Relaxed point defects in Tl2HfO3 (P21/m)

Each is one defect in a periodic cell, named by the atoms that it adds and removes. Nearby atoms may have rearranged, and its site needn't be the most stable one. Unless it was free, the lattice is the bulk crystal's, which may come from another functional.

One interstitial Se atom (Hf8O24SeTl16, charge -2), loosely relaxed in r2SCAN+rVV10:
49
Lattice="7.3871 -6.5548 0.307 -7.3871 -6.5548 -0.307 -5.4704 0 -8.958" pbc="T T T"
Tl -10.971 -5.72 -9.155
Tl -7.777 -7.33 -8.967
Tl -7.122 -4.096 -8.963
Tl -7.985 -10.7 -8.915
Tl -3.788 -2.43 -8.824
Tl 0.306 -7.323 -8.654
Tl -5.605 -9.121 -7.841
O -4.35 -7.257 -7.173
O -4.235 -10.8 -7.121
O -9.302 -5.798 -7.073
O -4.488 -4.098 -7.133
O -4.518 -0.817 -7.041
O -2.163 -2.469 -6.882
O -1.854 -8.996 -6.821
O -1.968 -5.705 -6.778
Tl -6.173 -5.941 -6
Hf -2.694 -10.642 -5.892
Hf -2.786 -7.386 -5.919
Hf -2.892 -4.122 -5.89
Tl -6.039 -2.515 -5.914
Hf -2.866 -0.818 -5.87
Tl 1.36 -5.539 -5.706
Se -6.817 -8.836 -5.42
O -3.626 -9.026 -4.9
O -3.789 -12.262 -4.816
O -3.818 -5.751 -4.807
O -3.754 -2.473 -4.755
O -1.754 -7.307 -4.091
O -1.806 -4.164 -4.087
O -1.838 -0.744 -4.059
O -1.727 -10.708 -4.046
Hf -2.788 -9.011 -3.045
Tl -6.559 -7.32 -3.031
Hf -2.74 -5.725 -3.008
Hf -2.524 -2.453 -3.041
Tl 0.674 -4.139 -2.921
Tl 0.389 -7.381 -2.778
Hf 4.611 -5.741 -2.682
Tl 0.327 -10.674 -2.619
O -3.739 -10.627 -2.244
O -3.697 -7.379 -2.227
O -3.469 -4.035 -2.04
O -1.219 -8.982 -1.84
O -0.93 -2.469 -1.811
O -1.272 -12.184 -1.671
O 3.904 -7.443 -1.732
O -1.188 -5.806 -1.699
Tl 2.547 -8.972 -0.292
Tl 1.653 -5.749 0.053

One interstitial Se atom (Hf8O24SeTl16), loosely relaxed in r2SCAN+rVV10:
49
Lattice="7.3871 -6.5548 0.307 -7.3871 -6.5548 -0.307 -5.4704 0 -8.958" pbc="T T T"
Tl -7.313 -4.171 -8.955
Tl -7.547 -10.606 -8.92
Tl -6.54 -7.48 -8.934
Tl -0.009 -7.417 -8.689
O -4.454 -10.639 -7.078
O -4.328 -7.397 -7.077
O -9.309 -5.767 -7.141
O -4.412 -4.14 -7.11
O -4.479 -0.862 -7.091
O -1.917 -9.061 -6.845
O -1.915 -5.755 -6.847
O -1.921 -2.535 -6.781
Tl -6.006 -2.514 -6.09
Tl -5.949 -9.023 -6.023
Tl -5.93 -5.771 -6.04
Hf -2.791 -0.89 -5.963
Hf -2.789 -10.679 -5.931
Hf -2.714 -7.401 -5.912
Hf -2.779 -4.139 -5.909
Tl 1.385 -5.751 -5.66
O -3.758 -12.31 -4.864
O -3.712 -9.032 -4.833
O -3.704 -5.772 -4.808
O -3.753 -2.484 -4.845
O -1.765 -10.671 -4.117
O -1.727 -7.397 -4.077
O -1.725 -4.114 -4.101
O -1.776 -0.82 -4.141
Tl -6.939 -7.375 -3.203
Hf -2.687 -9.057 -3.034
Tl 0.521 -7.402 -2.95
Hf -2.678 -5.684 -3
Hf -2.7 -2.449 -3.039
Tl 0.471 -10.678 -2.886
Tl 0.531 -4.081 -2.825
Hf 4.618 -5.754 -2.726
O -3.608 -7.391 -2.159
O -3.545 -4.053 -2.151
O -3.572 -10.648 -2.108
O -1.153 -12.306 -1.87
O -1.006 -5.749 -1.861
O -1.05 -9.046 -1.844
O 3.823 -7.394 -1.792
O -1.072 -2.453 -1.833
Se -3.728 -6.647 -0.254
Tl -6.36 -5.655 -0.284
Tl 2.023 -9.085 -0.001
Tl 1.701 -2.453 0.018
Tl 1.904 -5.743 0.057

One interstitial Se atom (Hf8O24SeTl16, charge +2), loosely relaxed in r2SCAN+rVV10:
49
Lattice="7.3871 -6.5548 0.307 -7.3871 -6.5548 -0.307 -5.4704 0 -8.958" pbc="T T T"
Tl -7.097 -10.651 -8.989
Tl -7.091 -7.372 -8.978
Tl -7.596 -4.189 -8.999
Se -5.221 -2.502 -7.829
O -4.541 -10.713 -7.189
O -4.521 -7.328 -7.179
O -9.46 -5.767 -7.23
O -4.413 -1.041 -7.18
O -4.425 -3.932 -7.105
O -2.001 -9.024 -6.862
O -2.047 -5.71 -6.913
O -1.823 -2.461 -6.74
Hf -2.932 -10.702 -5.977
Tl -6.082 -9.031 -6
Hf -2.907 -7.337 -5.976
Tl -6.039 -5.686 -6.001
Hf -2.699 -4.054 -5.853
Hf -2.708 -0.871 -5.866
Tl 1.321 -5.832 -5.709
Tl 0.148 -9.051 -5.389
O -3.757 -12.331 -4.859
O -3.751 -9.009 -4.871
O -3.744 -5.704 -4.856
O -3.676 -2.455 -4.821
O -1.712 -10.664 -4.246
O -1.688 -7.363 -4.239
O -1.689 -4.102 -4.103
O -1.694 -0.802 -4.118
Hf -2.633 -12.262 -3.059
Hf -2.545 -9.006 -3.134
Tl -6.881 -7.408 -3.13
Hf -2.648 -5.745 -3.052
Hf -2.729 -2.445 -2.991
Tl 0.763 -10.688 -2.722
Tl 0.691 -7.281 -2.732
Tl 0.485 -4.038 -2.709
O -3.427 -10.605 -2.178
O -3.428 -7.406 -2.191
O -3.536 -4.129 -2.12
O -0.929 -9.003 -1.898
O -1.018 -12.267 -1.836
O 3.865 -7.315 -1.808
O -1.054 -5.74 -1.814
O -1.123 -2.433 -1.784
Tl -4.592 -8.988 -0.627
Tl -5.52 -5.803 -0.335
Tl 1.971 -5.66 -0.009
Tl 1.798 -8.995 0.064
Tl 5.391 -7.307 0.215

One interstitial Se atom (Hf8O24SeTl16, charge +4), loosely relaxed in r2SCAN+rVV10:
49
Lattice="7.3871 -6.5548 0.307 -7.3871 -6.5548 -0.307 -5.4704 0 -8.958" pbc="T T T"
Tl -7.296 -10.638 -8.87
Tl -7.329 -7.387 -8.881
Tl -7.591 -4.143 -8.921
Tl -0.046 -7.332 -8.698
Se -5.308 -2.459 -7.443
O -9.356 -5.771 -7.253
O -4.467 -10.717 -7.184
O -4.434 -7.327 -7.218
O -4.343 -3.889 -7.156
O -4.322 -1.047 -7.162
O -1.993 -9.035 -6.984
O -1.96 -5.707 -6.966
O -1.81 -2.464 -6.793
Hf -9.991 -7.381 -6.208
Tl -5.958 -9 -6.057
Tl -5.979 -5.733 -6.081
Hf -2.81 -10.665 -6.023
Hf -2.778 -7.384 -6.049
Hf -2.6 -4.102 -5.91
Tl 1.359 -5.731 -5.736
O -3.72 -12.358 -4.902
O -3.703 -9.007 -4.938
O -3.716 -5.689 -4.922
O -3.656 -2.464 -4.826
Tl 1.489 -8.951 -4.516
O -1.748 -10.683 -4.195
O -1.737 -7.338 -4.203
O -1.7 -4.108 -4.11
O -1.697 -0.808 -4.105
Hf -2.614 -9.014 -3.178
Tl -6.909 -7.386 -3.22
Hf -2.754 -12.27 -3.075
Hf -2.783 -5.749 -3.087
Hf -2.653 -2.457 -2.948
Tl 0.445 -4.063 -2.848
Tl 0.329 -10.771 -2.742
Tl 0.252 -7.234 -2.744
O -3.519 -10.586 -2.173
O -3.542 -7.437 -2.184
O -3.529 -4.114 -2.111
O -1.009 -8.986 -1.904
O -1.109 -5.779 -1.858
O -1.089 -12.244 -1.829
O 3.853 -7.356 -1.811
O -1.035 -2.447 -1.796
Tl -5.01 -9.035 -0.921
Tl -5.528 -5.745 -0.363
Tl 1.926 -5.736 -0.09
Tl 1.676 -9.034 -0.005

One interstitial Se atom (Hf8O24SeTl16, charge -1, atomic moments summing to 0.5 μB), loosely relaxed in r2SCAN+rVV10:
49
Lattice="7.3871 -6.5548 0.307 -7.3871 -6.5548 -0.307 -5.4704 0 -8.958" pbc="T T T"
Tl -7.626 -10.631 -8.916
Tl -6.492 -7.496 -8.94
Tl -7.345 -4.126 -8.942
Tl -0.031 -7.407 -8.664
O -4.453 -10.61 -7.079
O -9.299 -5.747 -7.137
O -4.4 -4.154 -7.105
O -4.45 -0.888 -7.096
O -4.337 -7.396 -7.043
O -1.898 -9.045 -6.765
O -1.892 -5.763 -6.776
O -1.907 -2.549 -6.766
Tl -5.963 -5.766 -6.096
Tl -5.995 -2.502 -6.104
Tl -5.961 -9.033 -6.014
Hf -2.777 -0.891 -5.977
Hf -2.799 -10.668 -5.926
Hf -2.732 -7.396 -5.878
Hf -2.785 -4.144 -5.893
Tl 1.352 -5.752 -5.724
O -3.756 -12.318 -4.889
O -3.744 -2.477 -4.852
O -3.735 -9.033 -4.807
O -3.73 -5.766 -4.787
O -1.752 -0.821 -4.167
O -1.759 -10.666 -4.129
O -1.739 -7.393 -4.051
O -1.721 -4.128 -4.095
Tl -6.916 -7.365 -3.199
Hf -2.678 -2.446 -3.057
Hf -2.689 -9.059 -3.026
Hf -2.696 -5.687 -2.985
Tl 0.476 -10.674 -2.884
Tl 0.532 -7.395 -2.922
Hf 4.624 -5.758 -2.76
Tl 0.538 -4.102 -2.786
O -3.596 -10.665 -2.166
O -3.563 -4.038 -2.189
O -3.606 -7.402 -2.137
O -1.157 -12.312 -1.9
O 3.801 -7.394 -1.87
O -1.054 -2.43 -1.855
O -1.052 -9.076 -1.844
O -1.038 -5.732 -1.846
Se -3.726 -6.618 -0.224
Tl 0.949 -12.192 0.024
Tl 2.124 -9.08 -0.027
Tl 1.931 -5.789 0.04
Tl 1.762 -2.48 0.012

One interstitial Se atom (Hf8O24SeTl16, charge +1, atomic moments summing to 0.8 μB), loosely relaxed in r2SCAN+rVV10:
49
Lattice="7.3871 -6.5548 0.307 -7.3871 -6.5548 -0.307 -5.4704 0 -8.958" pbc="T T T"
Tl -6.536 -7.462 -8.965
Tl -7.235 -4.135 -8.978
Tl -7.549 -10.611 -8.92
Tl -0.03 -7.42 -8.667
O -9.333 -5.778 -7.171
O -4.45 -10.68 -7.119
O -4.402 -7.409 -7.122
O -4.441 -4.145 -7.106
O -4.501 -0.838 -7.092
O -1.959 -9.053 -6.857
O -1.962 -5.771 -6.856
O -1.973 -2.533 -6.816
Tl -6.046 -2.512 -6.111
Tl -5.996 -9.051 -6.047
Tl -5.96 -5.761 -6.034
Hf -2.802 -10.675 -5.925
Hf -2.779 -7.404 -5.922
Hf -2.805 -4.14 -5.914
Hf -2.821 -0.901 -5.938
Tl 1.366 -5.748 -5.641
O -3.737 -12.304 -4.845
O -3.741 -9.055 -4.832
O -3.734 -5.778 -4.806
O -3.757 -2.477 -4.835
O -1.749 -10.651 -4.114
O -1.757 -7.403 -4.096
O -1.731 -4.121 -4.113
O -1.756 -0.817 -4.141
Tl -6.92 -7.387 -3.209
Hf -2.713 -12.306 -3.023
Hf -2.681 -9.049 -3.032
Tl 0.529 -7.405 -2.983
Hf -2.657 -5.682 -3.019
Hf -2.686 -2.45 -3.036
Tl 0.511 -10.656 -2.884
Tl 0.558 -4.084 -2.818
O -3.534 -10.655 -2.092
O -3.561 -7.374 -2.089
O -3.517 -4.061 -2.136
O -0.991 -5.762 -1.853
O -1.09 -12.294 -1.822
O -1.048 -9.023 -1.82
O 3.857 -7.381 -1.781
O -1.053 -2.452 -1.838
Tl -6.337 -5.69 -0.267
Se -3.709 -6.608 -0.2
Tl 2.052 -9.095 -0.021
Tl 1.932 -5.736 0.033
Tl 1.706 -2.478 0.04

One interstitial Se atom (Hf8O24SeTl16, charge +3, atomic moments summing to 0.8 μB), loosely relaxed in r2SCAN+rVV10:
49
Lattice="7.3871 -6.5548 0.307 -7.3871 -6.5548 -0.307 -5.4704 0 -8.958" pbc="T T T"
Tl -7.075 -10.642 -8.983
Tl -7.091 -7.381 -8.963
Tl -7.558 -4.204 -9.003
Se -5.168 -2.482 -7.782
O -4.549 -10.719 -7.197
O -4.554 -7.317 -7.184
O -9.465 -5.769 -7.231
O -4.459 -3.909 -7.083
O -4.464 -1.04 -7.101
O -2.025 -9.019 -6.864
O -2.065 -5.715 -6.919
O -1.895 -2.461 -6.833
Hf -2.955 -10.709 -5.978
Tl -6.095 -9.019 -6.001
Hf -2.948 -7.329 -5.977
Tl -6.06 -5.682 -5.974
Hf -2.68 -4.062 -5.843
Hf -2.692 -0.863 -5.847
Tl 1.279 -5.79 -5.682
Tl 0.041 -9.029 -5.465
O -3.763 -9.014 -4.868
O -3.741 -12.331 -4.848
O -3.74 -5.695 -4.849
O -3.634 -2.463 -4.808
O -1.686 -10.636 -4.256
O -1.689 -7.382 -4.249
O -1.663 -4.114 -4.107
O -1.672 -0.801 -4.112
Hf -2.537 -9.01 -3.136
Tl -6.868 -7.395 -3.118
Hf -2.62 -12.264 -3.05
Hf -2.637 -5.75 -3.043
Hf -2.696 -2.452 -2.976
Tl 0.505 -4.052 -2.751
Tl 0.772 -10.677 -2.744
Tl 0.681 -7.309 -2.742
O -3.427 -10.598 -2.166
O -3.43 -7.422 -2.163
O -3.506 -4.137 -2.108
O -0.924 -9.001 -1.904
O -1.004 -12.256 -1.836
O 3.898 -7.315 -1.795
O -1.032 -5.751 -1.821
O -1.078 -2.447 -1.765
Tl -4.646 -9.013 -0.724
Tl -5.491 -5.785 -0.326
Tl 1.995 -5.702 -0.039
Tl 1.776 -9 0.06
Tl 5.391 -7.299 0.222

One interstitial Se atom (Hf8O24SeTl16, charge +4), loosely relaxed in HSE06:
49
Lattice="7.3871 -6.5548 0.307 -7.3871 -6.5548 -0.307 -5.4704 0 -8.958" pbc="T T T"
Tl -7.339 -10.635 -8.894
Tl -7.356 -7.384 -8.921
Tl -7.601 -4.134 -8.909
Tl 0.014 -7.339 -8.715
Se -5.358 -2.462 -7.262
O -4.465 -10.719 -7.185
O -4.417 -7.33 -7.221
O -9.369 -5.769 -7.25
O -4.326 -3.848 -7.135
O -4.311 -1.087 -7.147
O -1.995 -9.04 -6.977
O -1.966 -5.705 -6.961
O -1.779 -2.462 -6.753
Hf -9.974 -7.38 -6.21
Tl -5.944 -9 -6.079
Hf -2.781 -7.386 -6.054
Tl -5.972 -5.749 -6.095
Hf -2.821 -10.664 -6.024
Hf -2.587 -4.101 -5.913
Tl 1.36 -5.724 -5.746
O -3.717 -12.371 -4.902
O -3.709 -9.007 -4.948
O -3.711 -5.679 -4.927
O -3.612 -2.461 -4.802
Tl 1.636 -8.947 -4.286
O -1.773 -10.683 -4.197
O -1.759 -7.343 -4.206
O -1.693 -4.117 -4.112
O -1.679 -0.796 -4.108
Tl -6.881 -7.382 -3.253
Hf -2.664 -9.015 -3.17
Hf -2.769 -12.282 -3.084
Hf -2.796 -5.742 -3.096
Tl 0.454 -4.08 -2.88
Hf -2.588 -2.457 -2.947
Tl 0.219 -10.777 -2.806
Tl 0.166 -7.23 -2.802
O -3.538 -10.601 -2.187
O -3.554 -7.424 -2.198
O -3.497 -4.098 -2.117
O -1.078 -12.231 -1.862
O -1.034 -8.993 -1.944
O -1.105 -5.788 -1.896
O 3.888 -7.375 -1.818
O -0.983 -2.443 -1.797
Tl 2.302 -2.47 -0.611
Tl -5.56 -5.73 -0.367
Tl 1.917 -5.741 -0.09
Tl 1.691 -9.024 -0.024

One interstitial Se atom (Hf8O24SeTl16, charge +3, atomic moments summing to 0.8 μB), loosely relaxed in HSE06:
49
Lattice="7.3871 -6.5548 0.307 -7.3871 -6.5548 -0.307 -5.4704 0 -8.958" pbc="T T T"
Tl -7.072 -10.641 -9.008
Tl -7.092 -7.391 -8.984
Tl -7.538 -4.188 -9.026
Tl -3.711 -9.003 -8.858
Se -5.142 -2.481 -7.783
O -4.551 -10.724 -7.185
O -4.556 -7.317 -7.173
O -9.482 -5.772 -7.226
O -4.46 -3.876 -7.069
O -4.466 -1.073 -7.088
O -2.042 -9.017 -6.856
O -2.081 -5.707 -6.913
O -1.91 -2.457 -6.822
Hf -2.965 -10.713 -5.965
Tl -6.084 -9.024 -5.997
Hf -2.957 -7.323 -5.966
Tl -6.056 -5.691 -5.968
Hf -2.681 -4.057 -5.834
Hf -2.697 -0.863 -5.839
Tl 1.276 -5.793 -5.682
Tl 0.004 -9.024 -5.502
O -3.764 -9.014 -4.866
O -3.74 -12.336 -4.838
O -3.736 -5.69 -4.84
O -3.626 -2.464 -4.799
O -1.699 -10.64 -4.256
O -1.702 -7.373 -4.25
O -1.663 -4.118 -4.107
O -1.672 -0.794 -4.115
Hf -2.521 -9.01 -3.151
Hf -2.618 -12.264 -3.052
Tl -6.876 -7.383 -3.119
Hf -2.633 -5.752 -3.045
Hf -2.681 -2.451 -2.983
Tl 0.496 -4.067 -2.751
Tl 0.768 -10.664 -2.745
Tl 0.68 -7.318 -2.746
O -3.42 -10.589 -2.17
O -3.428 -7.431 -2.167
O -3.483 -4.132 -2.106
O -0.921 -8.996 -1.914
O -1.007 -12.252 -1.84
O 3.92 -7.322 -1.792
O -1.035 -5.76 -1.825
O -1.06 -2.447 -1.786
Tl -4.665 -9.01 -0.769
Tl -5.487 -5.775 -0.297
Tl 2.007 -5.702 -0.016
Tl 5.409 -7.314 0.2

One interstitial Se atom (Hf8O24SeTl16, charge +2), loosely relaxed in HSE06:
49
Lattice="7.3871 -6.5548 0.307 -7.3871 -6.5548 -0.307 -5.4704 0 -8.958" pbc="T T T"
Tl -7.094 -10.649 -9.018
Tl -7.09 -7.38 -9.001
Tl -7.586 -4.179 -9.014
Tl -3.685 -8.997 -8.857
Se -5.201 -2.504 -7.828
O -4.544 -10.717 -7.178
O -4.519 -7.327 -7.172
O -9.48 -5.772 -7.228
O -4.417 -1.07 -7.17
O -4.426 -3.905 -7.095
O -2.016 -9.023 -6.858
O -2.063 -5.701 -6.908
O -1.835 -2.458 -6.724
Hf -2.937 -10.705 -5.97
Tl -6.073 -9.032 -5.998
Hf -2.911 -7.333 -5.968
Tl -6.03 -5.698 -6
Hf -2.72 -0.871 -5.858
Hf -2.704 -4.05 -5.843
Tl 1.324 -5.831 -5.706
Tl 0.134 -9.049 -5.414
O -3.759 -12.334 -4.854
O -3.752 -9.01 -4.874
O -3.741 -5.701 -4.852
O -3.673 -2.456 -4.811
O -1.724 -10.669 -4.247
O -1.7 -7.355 -4.242
O -1.687 -4.104 -4.105
O -1.696 -0.797 -4.122
Hf -2.535 -9.006 -3.151
Hf -2.634 -12.262 -3.064
Tl -6.888 -7.398 -3.129
Hf -2.642 -5.747 -3.057
Hf -2.713 -2.445 -2.998
Tl 0.754 -10.674 -2.721
Tl 0.69 -7.29 -2.728
Tl 0.477 -4.047 -2.701
O -3.423 -10.6 -2.19
O -3.425 -7.411 -2.204
O -3.512 -4.126 -2.12
O -0.932 -8.997 -1.908
O -1.022 -12.263 -1.841
O 3.886 -7.322 -1.808
O -1.055 -5.747 -1.818
O -1.106 -2.432 -1.797
Tl -4.584 -8.985 -0.64
Tl -5.522 -5.799 -0.306
Tl 1.979 -5.657 0.012
Tl 5.402 -7.322 0.195

One interstitial Se atom (Hf8O24SeTl16, charge +1, atomic moments summing to 0.8 μB), loosely relaxed in HSE06:
49
Lattice="7.3871 -6.5548 0.307 -7.3871 -6.5548 -0.307 -5.4704 0 -8.958" pbc="T T T"
Tl -11.796 -5.684 -9.192
Tl -6.542 -7.47 -8.995
Tl -7.238 -4.139 -8.993
Tl -7.541 -10.636 -8.935
Tl -0.006 -7.413 -8.701
O -9.345 -5.786 -7.192
O -4.435 -10.692 -7.123
O -4.397 -7.406 -7.102
O -4.441 -4.144 -7.096
O -4.493 -0.836 -7.095
O -1.969 -9.05 -6.852
O -1.973 -5.767 -6.85
O -1.981 -2.532 -6.816
Tl -5.979 -9.045 -6.059
Tl -6.035 -2.513 -6.109
Tl -5.95 -5.77 -6.035
Hf -2.791 -10.676 -5.923
Hf -2.779 -7.402 -5.912
Hf -2.806 -4.137 -5.909
Hf -2.816 -0.901 -5.936
Tl 1.38 -5.75 -5.632
O -3.725 -12.303 -4.855
O -3.736 -9.059 -4.834
O -3.729 -5.774 -4.803
O -3.75 -2.475 -4.837
O -1.755 -10.645 -4.111
O -1.772 -7.402 -4.085
O -1.737 -4.12 -4.112
O -1.76 -0.818 -4.144
Tl -6.931 -7.382 -3.208
Hf -2.713 -12.308 -3.032
Hf -2.691 -9.049 -3.035
Tl 0.514 -7.404 -2.989
Hf -2.66 -5.677 -3.024
Hf -2.688 -2.45 -3.041
Tl 0.494 -10.664 -2.87
Tl 0.549 -4.081 -2.817
O -3.523 -10.657 -2.095
O -3.552 -7.361 -2.066
O -3.511 -4.06 -2.138
O -1 -5.764 -1.852
O -1.095 -12.301 -1.843
O -1.065 -9.012 -1.816
O 3.867 -7.383 -1.788
O -1.056 -2.453 -1.849
Se -3.708 -6.611 -0.205
Tl 2.048 -9.074 -0.004
Tl 1.91 -5.745 0.066
Tl 1.706 -2.476 0.056

One interstitial Se atom (Hf8O24SeTl16), loosely relaxed in HSE06:
49
Lattice="7.3871 -6.5548 0.307 -7.3871 -6.5548 -0.307 -5.4704 0 -8.958" pbc="T T T"
Tl -7.307 -4.183 -8.971
Tl -7.537 -10.629 -8.937
Tl -6.518 -7.494 -8.941
Tl -3.58 -5.746 -8.876
Tl 0.012 -7.413 -8.715
O -9.322 -5.774 -7.155
O -4.439 -10.647 -7.078
O -4.319 -7.39 -7.063
O -4.409 -4.143 -7.103
O -4.475 -0.863 -7.089
O -1.924 -9.057 -6.839
O -1.924 -5.751 -6.838
O -1.937 -2.532 -6.787
Tl -5.993 -2.517 -6.089
Tl -5.928 -9.021 -6.037
Tl -5.92 -5.776 -6.039
Hf -2.79 -0.889 -5.96
Hf -2.778 -10.68 -5.93
Hf -2.712 -7.398 -5.903
Hf -2.78 -4.135 -5.905
Tl 1.4 -5.757 -5.657
O -3.751 -12.309 -4.87
O -3.705 -9.034 -4.834
O -3.698 -5.771 -4.805
O -3.749 -2.483 -4.846
O -1.776 -10.667 -4.113
O -1.74 -7.397 -4.068
O -1.733 -4.113 -4.101
O -1.785 -0.82 -4.144
Tl -6.953 -7.372 -3.206
Hf -2.697 -9.056 -3.034
Tl 0.499 -7.397 -2.956
Hf -2.677 -5.68 -3.005
Hf -2.704 -2.45 -3.045
Tl 0.448 -10.68 -2.878
Tl 0.516 -4.075 -2.82
Hf 4.617 -5.757 -2.733
O -3.54 -4.055 -2.155
O -3.563 -10.651 -2.112
O -3.594 -7.378 -2.132
O -1.162 -12.312 -1.882
O -1.012 -5.747 -1.861
O -1.065 -9.043 -1.845
O 3.829 -7.396 -1.798
O -1.079 -2.45 -1.842
Se -3.72 -6.648 -0.26
Tl -6.366 -5.65 -0.279
Tl 2.022 -9.068 0.017
Tl 1.705 -2.449 0.036

One interstitial Se atom (Hf8O24SeTl16, charge -1, atomic moments summing to 0.5 μB), loosely relaxed in HSE06:
49
Lattice="7.3871 -6.5548 0.307 -7.3871 -6.5548 -0.307 -5.4704 0 -8.958" pbc="T T T"
Tl -7.349 -4.135 -8.956
Tl -7.63 -10.654 -8.925
Tl -6.488 -7.507 -8.945
Tl -0.017 -7.4 -8.679
O -9.31 -5.754 -7.157
O -4.438 -10.617 -7.081
O -4.393 -4.158 -7.098
O -4.442 -0.894 -7.095
O -4.328 -7.385 -7.03
O -1.902 -9.042 -6.759
O -1.893 -5.762 -6.766
O -1.912 -2.547 -6.77
Tl -5.945 -5.77 -6.092
Tl -5.976 -2.507 -6.099
Tl -5.934 -9.028 -6.032
Hf -2.771 -0.89 -5.977
Hf -2.788 -10.67 -5.928
Hf -2.728 -7.394 -5.87
Hf -2.779 -4.143 -5.891
Tl 1.368 -5.757 -5.72
O -3.745 -12.317 -4.898
O -3.736 -2.478 -4.855
O -3.729 -9.036 -4.811
O -3.721 -5.762 -4.785
O -1.757 -0.821 -4.169
O -1.772 -10.661 -4.125
O -1.726 -4.126 -4.094
O -1.752 -7.395 -4.04
Tl -6.936 -7.364 -3.2
Hf -2.681 -2.445 -3.062
Hf -2.705 -9.058 -3.025
Hf -2.697 -5.683 -2.989
Tl 0.449 -10.672 -2.874
Tl 0.511 -7.392 -2.922
Hf 4.62 -5.76 -2.766
Tl 0.522 -4.101 -2.785
O -3.592 -10.669 -2.168
O -3.557 -4.037 -2.189
O -3.596 -7.387 -2.112
O -1.164 -12.318 -1.914
O 3.802 -7.396 -1.883
O -1.059 -2.429 -1.865
O -1.074 -9.072 -1.84
O -1.046 -5.731 -1.843
Se -3.726 -6.618 -0.228
Tl 0.946 -12.182 0.028
Tl 2.14 -9.062 -0.026
Tl 1.764 -2.473 0.031
Tl 1.916 -5.797 0.056

One interstitial Se atom (Hf8O24SeTl16, charge -2), relaxed in HSE06:
49
Lattice="7.3871 -6.5548 0.307 -7.3871 -6.5548 -0.307 -5.4704 0 -8.958" pbc="T T T"
Tl -10.978 -5.725 -9.128
Tl -7.778 -7.339 -8.986
Tl -7.116 -4.096 -8.989
Tl -7.968 -10.691 -8.923
Tl -3.813 -5.738 -8.884
Tl -3.787 -2.424 -8.794
Tl 0.321 -7.333 -8.686
Tl -5.614 -9.113 -7.802
O -4.351 -7.256 -7.174
O -4.247 -10.799 -7.111
O -9.317 -5.794 -7.072
O -4.482 -4.1 -7.128
O -4.519 -0.821 -7.025
O -2.16 -2.468 -6.871
O -1.87 -8.996 -6.815
O -1.977 -5.704 -6.78
Tl -6.175 -5.961 -5.991
Hf -2.702 -10.638 -5.891
Hf -2.79 -7.386 -5.919
Hf -2.891 -4.124 -5.889
Tl -6.028 -2.533 -5.902
Hf -2.866 -0.818 -5.866
Tl 1.372 -5.537 -5.701
Se -6.804 -8.823 -5.399
O -3.624 -9.022 -4.896
O -3.787 -12.263 -4.813
O -3.813 -5.751 -4.809
O -3.746 -2.476 -4.757
O -1.738 -10.711 -4.052
O -1.761 -7.303 -4.097
O -1.807 -4.165 -4.093
O -1.841 -0.74 -4.063
Hf -2.785 -9.011 -3.051
Hf -2.512 -2.454 -3.055
Tl -6.541 -7.324 -3.018
Hf -2.744 -5.723 -3.014
Tl 0.676 -4.133 -2.935
Tl 0.372 -7.372 -2.781
Hf 4.604 -5.742 -2.686
Tl 0.31 -10.68 -2.617
O -3.728 -10.624 -2.248
O -3.689 -7.38 -2.238
O -3.463 -4.025 -2.05
O -1.213 -8.98 -1.853
O -0.929 -2.473 -1.819
O -1.285 -12.182 -1.674
O 3.911 -7.454 -1.741
O -1.201 -5.81 -1.701
Tl 2.544 -8.969 -0.311
